Relaxed structures: Fddd TiSi2(010) on Ibam V6Si5(110)

4 cells of TiSi2(010) on 2 of V6Si5(110), with [100] along [001]; the film is strained by +2.6% and +0.3% in the plane and −0.3% along its normal. The learned potential PET-MAD placed the film on the substrate, for up to three pairs of terminations. DFT then relaxed up to 6 Å on each side of the interface, with the rest of the substrate held and the rest of the film rigid, and the same atoms of each slab alone.

The interface (88 Si, 24 Ti and 48 V atoms), relaxed in r2SCAN+rVV10:
160
Lattice="4.7929 0 0 0 17.4639 0 0 0 38.4" pbc="T T F"
Si 2.407 5.856 6.559
Si 0.011 14.588 6.559
Si 2.384 3.506 6.925
Si 4.781 12.238 6.925
Si 4.791 0.768 7.64
Si 4.792 5.385 7.646
Si 2.394 9.5 7.64
Si 2.396 14.117 7.646
V 4.788 3.085 8.031
V 2.392 11.817 8.031
V 1.241 7.418 8.135
V 3.559 7.421 8.134
V 1.163 16.153 8.134
V 3.637 16.15 8.135
V 2.396 1.527 8.545
V 4.792 10.259 8.545
V 2.393 4.894 8.879
V 4.79 13.626 8.879
V 4.791 0.764 10.115
Si 0 8.179 10.118
V 2.395 9.496 10.115
Si 2.397 16.91 10.118
Si 1.192 3.185 10.177
Si 3.597 3.185 10.178
Si 1.2 11.917 10.178
Si 3.588 11.917 10.177
V 4.792 5.545 10.29
Si 2.398 6.834 10.277
V 2.395 14.277 10.29
Si 0.001 15.566 10.277
V 2.394 1.44 11.444
V 4.791 10.172 11.444
V 2.394 4.836 11.917
V 4.791 13.568 11.917
V 0 3.3 12.324
V 1.198 7.603 12.27
V 3.595 7.603 12.27
V 2.397 12.032 12.324
V 1.198 16.335 12.27
V 3.595 16.335 12.27
Si 0 0.96 12.518
Si 2.397 9.692 12.518
Si 0 5.588 12.988
Si 2.397 14.32 12.988
Si 2.397 2.775 13.372
Si 0 11.507 13.372
Si 2.397 0.393 13.722
Si 0 9.125 13.722
Si 2.397 6.312 14.106
Si 0 15.044 14.106
Si 2.407 10.94 14.505
Si 4.775 2.212 14.572
V 2.42 8.606 14.802
V 1.211 13.026 14.812
V 3.589 13.029 14.818
V 4.757 17.332 14.835
V 1.178 4.304 14.86
V 3.586 4.304 14.866
V 0.038 7.094 15.216
V 2.378 15.833 15.23
V 0.058 10.44 15.645
V 2.345 1.709 15.678
V 4.759 14.982 16.56
V 2.41 6.326 16.815
Si 2.364 13.821 16.848
Si 4.776 5.127 16.914
Si 3.713 8.675 16.921
V 2.477 11.092 16.856
Si 0.018 12.456 16.948
V 4.705 2.347 17.044
Si 2.346 3.737 17.009
Si 1.319 8.701 16.988
Si 1.087 17.402 17.012
Si 3.488 17.405 16.982
V 2.301 15.774 18.442
V 2.236 1.658 18.476
V 0.115 7.132 18.462
V 0.171 10.425 18.452
Si 4.711 15.27 18.867
V 3.546 4.436 19.036
V 1.165 13.136 19.034
V 3.564 13.207 18.977
V 1.135 4.442 19.055
Si 2.579 11.09 19.134
V 2.849 8.797 19.194
V 4.33 0.091 19.344
Si 2.418 6.531 19.428
Si 4.681 2.357 19.518
Si 0.507 8.872 20.386
Si 1.892 17.328 20.36
Ti 2.369 2.317 21.137
Ti 4.558 6.524 21.148
Si 4.714 12.618 21.124
Si 2.259 13.666 21.131
Si 4.753 3.996 21.229
Si 2.276 4.888 21.194
Ti 0.019 15.268 21.27
Ti 2.005 11.004 21.414
Si 3.222 8.755 21.819
Si 3.663 0.07 21.956
Si 4.427 10.828 22.645
Si 2.401 15.429 22.637
Si 4.707 2.178 22.677
Si 2.224 6.678 22.677
Ti 1.163 0.06 23.203
Ti 0.953 8.778 23.209
Ti 3.457 13.143 23.349
Ti 3.466 4.425 23.375
Si 2.277 2.25 23.974
Si 4.64 6.598 23.971
Si 2.169 10.966 24.04
Si 4.736 15.323 23.978
Si 3.501 0.059 24.607
Si 1.061 4.422 24.606
Si 3.408 8.78 24.591
Si 1.051 13.149 24.632
Ti 4.668 2.251 25.317
Ti 2.25 6.589 25.312
Ti 4.616 10.969 25.303
Ti 2.285 15.331 25.289
Si 1.056 0.049 26.062
Si 3.452 4.415 26.062
Si 1.056 8.781 26.062
Si 3.452 13.147 26.062
Si 2.256 2.232 26.663
Si 4.653 6.598 26.663
Si 2.256 10.964 26.663
Si 4.653 15.33 26.663
Ti 3.454 0.05 27.385
Ti 1.057 4.415 27.385
Ti 3.454 8.781 27.385
Ti 1.057 13.148 27.385
Si 4.651 2.229 28.077
Si 2.254 6.595 28.077
Si 4.651 10.961 28.077
Si 2.254 15.327 28.077
Si 1.072 0.042 28.648
Si 3.469 4.407 28.648
Si 1.072 8.773 28.648
Si 3.469 13.139 28.648
Ti 2.253 2.24 29.402
Ti 4.65 6.606 29.402
Ti 2.253 10.972 29.402
Ti 4.65 15.338 29.402
Si 3.444 0.044 30.212
Si 1.047 4.41 30.212
Si 3.444 8.776 30.212
Si 1.047 13.142 30.212
Si 4.734 2.267 30.563
Si 2.338 6.633 30.563
Si 4.734 10.999 30.563
Si 2.338 15.364 30.563
Ti 1.04 0.003 31.385
Ti 3.436 4.369 31.385
Ti 1.04 8.735 31.385
Ti 3.436 13.101 31.385
Si 2.902 1.76 31.974
Si 0.505 6.126 31.974
Si 2.902 10.492 31.974
Si 0.505 14.858 31.974

The strained slab of Fddd TiSi2(010) alone (48 Si and 24 Ti atoms), relaxed in r2SCAN+rVV10:
72
Lattice="4.7929 0 0 0 17.4639 0 0 0 25.6" pbc="T T F"
Si 3.684 4.09 7.156
Si 1.287 8.456 7.156
Si 3.684 12.822 7.156
Si 1.287 17.188 7.156
Ti 2.179 2.119 7.73
Ti 4.576 6.485 7.73
Ti 2.179 10.851 7.73
Ti 4.576 15.217 7.73
Si 3.495 0.019 8.365
Si 1.099 4.385 8.365
Si 3.496 8.751 8.365
Si 1.099 13.117 8.365
Si 4.567 2.243 8.855
Si 2.171 6.609 8.855
Si 4.567 10.975 8.855
Si 2.171 15.341 8.855
Ti 1.005 0.057 9.766
Ti 3.402 4.423 9.766
Ti 1.005 8.789 9.766
Ti 3.402 13.155 9.766
Si 2.224 2.218 10.447
Si 4.621 6.584 10.447
Si 2.224 10.95 10.447
Si 4.621 15.316 10.447
Si 3.413 0.043 11.024
Si 1.017 4.409 11.024
Si 3.413 8.775 11.024
Si 1.017 13.141 11.024
Ti 4.61 2.232 11.707
Ti 2.213 6.598 11.707
Ti 4.61 10.964 11.707
Ti 2.213 15.33 11.707
Si 1.009 0.045 12.5
Si 3.406 4.411 12.5
Si 1.009 8.777 12.5
Si 3.406 13.143 12.5
Si 2.21 2.228 13.101
Si 4.606 6.594 13.101
Si 2.21 10.959 13.101
Si 4.606 15.325 13.101
Ti 3.407 0.045 13.824
Ti 1.011 4.411 13.824
Ti 3.407 8.777 13.824
Ti 1.011 13.143 13.824
Si 4.604 2.225 14.516
Si 2.208 6.591 14.516
Si 4.604 10.957 14.516
Si 2.208 15.323 14.516
Si 1.026 0.037 15.087
Si 3.422 4.403 15.087
Si 1.026 8.769 15.087
Si 3.422 13.135 15.087
Ti 2.207 2.236 15.841
Ti 4.603 6.602 15.841
Ti 2.207 10.968 15.841
Ti 4.603 15.334 15.841
Si 3.397 0.04 16.651
Si 1.001 4.405 16.651
Si 3.397 8.771 16.651
Si 1.001 13.137 16.651
Si 4.688 2.262 17.002
Si 2.291 6.628 17.002
Si 4.688 10.994 17.002
Si 2.291 15.36 17.002
Ti 0.993 -0.001 17.824
Ti 3.389 4.365 17.824
Ti 0.993 8.731 17.824
Ti 3.389 13.097 17.824
Si 2.856 1.756 18.413
Si 0.459 6.122 18.413
Si 2.856 10.488 18.413
Si 0.459 14.854 18.413

The interface (88 Si, 24 Ti and 48 V atoms), relaxed in r2SCAN+rVV10:
160
Lattice="4.7929 0 0 0 17.4639 0 0 0 38.4" pbc="T T F"
Si 0.001 4.029 6.76
Si 2.398 12.761 6.76
Si 0 8.625 6.907
Si 2.397 17.357 6.907
V 4.787 6.312 7.318
V 2.39 15.043 7.318
V 1.145 1.94 7.394
V 3.647 1.941 7.394
V 1.251 10.673 7.394
V 3.542 10.672 7.394
V 2.398 4.67 7.866
V 2.397 8.053 7.888
V 0.002 13.402 7.866
V 0 16.785 7.888
V 4.788 3.926 9.282
V 2.392 12.658 9.282
Si 2.395 2.611 9.36
Si 1.206 6.397 9.367
Si 3.582 6.398 9.37
Si 4.791 11.343 9.36
Si 1.186 15.13 9.37
Si 3.602 15.129 9.367
V 2.395 0.004 9.515
Si 0 1.211 9.473
V 4.792 8.736 9.515
Si 2.396 9.943 9.473
V 2.394 4.63 10.638
V 4.79 13.362 10.638
V 2.393 7.994 11.105
V 4.79 16.726 11.105
V 1.191 2.036 11.476
V 3.601 2.035 11.475
V 4.792 6.47 11.508
V 1.205 10.767 11.475
V 3.587 10.768 11.476
V 2.395 15.202 11.508
Si 4.792 4.134 11.733
Si 2.396 12.866 11.733
Si 2.397 0.024 12.178
Si 0 8.756 12.178
Si 2.397 5.943 12.562
Si 0 14.675 12.562
Si 2.397 3.561 12.912
Si 0 12.293 12.912
Si 0 0.748 13.296
Si 2.397 9.48 13.296
Si 0 5.376 13.767
Si 2.397 14.108 13.767
V 0 3.036 13.96
V 1.198 7.465 14.014
V 3.595 7.465 14.014
V 2.397 11.768 13.96
V 1.198 16.197 14.014
V 3.595 16.197 14.014
V 2.394 1.481 14.358
V 4.782 10.228 14.382
V 2.363 4.898 14.836
V 0.005 13.569 14.864
V 0.01 0.698 15.967
Si 1.158 3.057 16.075
Si 3.557 3.07 16.051
Si 2.395 6.957 16.122
Si 4.747 8.284 16.095
V 2.368 9.478 16.118
Si 0.043 15.622 16.109
Si 2.435 16.985 16.061
V 4.747 5.585 16.207
Si 1.214 11.787 16.169
Si 3.613 11.782 16.179
V 2.445 14.196 16.207
V 2.31 4.865 17.42
V 2.392 1.508 17.618
V 0.085 13.637 17.608
V 0.012 10.142 17.806
V 1.132 7.472 18.137
V 1.265 16.222 18.142
V 4.694 3.15 18.175
V 3.541 7.473 18.226
V 3.696 16.207 18.153
V 2.432 11.813 18.339
Si 0.003 0.902 18.538
Si 4.693 5.394 18.686
Si 2.483 14.194 18.712
Si 2.424 9.493 18.913
Si 2.198 3.439 19.255
Si 0.065 12.044 19.425
Si 2.595 0.135 19.685
Si 2.175 5.994 19.731
Si 0.162 8.743 20.025
Si 0.347 16.984 20.391
Si 2.783 12.755 20.542
Si 4.118 3.481 20.554
Ti 1.404 1.897 21.03
Ti 4.339 6.431 21.01
Ti 3.804 15.023 20.954
Ti 1.512 10.702 21.055
Si 2.901 8.627 21.615
Si 0.282 12.865 21.795
Si 2.72 17.196 22.013
Si 0.685 4.342 22.143
Si 1.911 6.399 22.146
Si 1.441 15.044 22.215
Si 3.88 1.867 22.374
Si 3.933 10.728 22.408
Ti 0.483 8.548 22.857
Ti 2.945 4.163 23.123
Ti 2.715 12.893 23.06
Ti 0.337 17.243 23.071
Si 1.583 1.972 23.814
Si 4.107 6.412 23.79
Si 1.567 10.697 23.818
Si 3.929 15.051 23.785
Si 2.836 8.543 24.3
Si 0.349 12.88 24.409
Si 0.451 4.17 24.5
Si 2.763 17.263 24.492
Ti 3.991 1.99 25.096
Ti 1.675 6.371 25.094
Ti 3.979 10.712 25.116
Ti 1.556 15.061 25.061
Si 2.8 4.163 25.853
Si 0.403 8.529 25.853
Si 2.8 12.895 25.853
Si 0.403 17.261 25.853
Si 1.604 1.98 26.454
Si 4 6.346 26.454
Si 1.604 10.712 26.454
Si 4 15.078 26.454
Ti 0.405 4.164 27.177
Ti 2.801 8.53 27.177
Ti 0.405 12.896 27.177
Ti 2.801 17.262 27.177
Si 3.998 1.977 27.869
Si 1.602 6.343 27.869
Si 3.998 10.709 27.869
Si 1.602 15.075 27.869
Si 2.816 4.156 28.44
Si 0.419 8.522 28.44
Si 2.816 12.888 28.44
Si 0.419 17.254 28.44
Ti 1.601 1.988 29.193
Ti 3.997 6.354 29.193
Ti 1.601 10.72 29.193
Ti 3.997 15.086 29.193
Si 0.395 4.158 30.003
Si 2.791 8.524 30.003
Si 0.395 12.89 30.003
Si 2.791 17.256 30.003
Si 4.082 2.015 30.355
Si 1.685 6.381 30.355
Si 4.082 10.747 30.355
Si 1.685 15.113 30.355
Ti 2.783 4.118 31.176
Ti 0.387 8.483 31.176
Ti 2.783 12.85 31.176
Ti 0.387 17.215 31.176
Si 2.249 1.508 31.765
Si 4.646 5.874 31.765
Si 2.249 10.24 31.765
Si 4.646 14.606 31.765
